Relaxed structures from a DFT study of the aqueous equilibrium [AuI2]⁻ + I⁻ ⇌ [AuI3]²⁻

They can include metastable forms and fragments. Learned potentials proposed many of the starting structures.

A dissolved species (1 Au and 3 I atoms, charge -2, singlet), relaxed in B3LYP-D4 in a continuum of water:
4
pbc="F F F"
Au 0.192 0.102 -0.063
I 0.225 2.672 0.926
I -2.299 -1.286 0.674
I 1.882 -1.488 -1.538

A dissolved species with 12 outer waters (1 Au, 24 H, 3 I and 12 O atoms, charge -2, singlet), relaxed in B3LYP-D4 in a continuum of water:
40
pbc="F F F"
Au 0.064 0.322 0.048
I 1.994 1.847 1.409
I -1.559 -1.508 1.376
I -0.192 0.758 -2.72
O 1.39 -6.318 -2.928
H 1.332 -5.405 -2.555
H 2.046 -6.252 -3.637
O -0.501 0.937 3.916
H 0.294 1.206 3.416
H -0.83 0.168 3.414
O -2.292 2.92 3.028
H -1.767 3.4 2.349
H -1.67 2.251 3.393
O 2.68 -1.542 -2.488
H 2.005 -0.855 -2.637
H 2.155 -2.369 -2.345
O 1.203 -3.79 -1.858
H 0.283 -3.438 -1.908
H 1.445 -3.787 -0.899
O 3.472 -1.326 0.145
H 3.066 -0.523 0.516
H 3.223 -1.316 -0.813
O -3.728 1.447 1.198
H -3.266 1.958 1.911
H -3.283 0.579 1.205
O -2.585 2.873 -0.863
H -3.034 2.3 -0.192
H -2.041 2.26 -1.391
O 2.07 -3.605 0.756
H 2.603 -2.779 0.627
H 2.719 -4.292 0.969
O -0.871 4.083 0.886
H -0.074 3.522 0.918
H -1.45 3.662 0.197
O -1.33 -2.673 -2.088
H -1.113 -1.791 -2.448
H -1.577 -2.48 -1.163
O -0.125 6.62 0.074
H -0.4 5.723 0.381
H -0.358 7.211 0.804
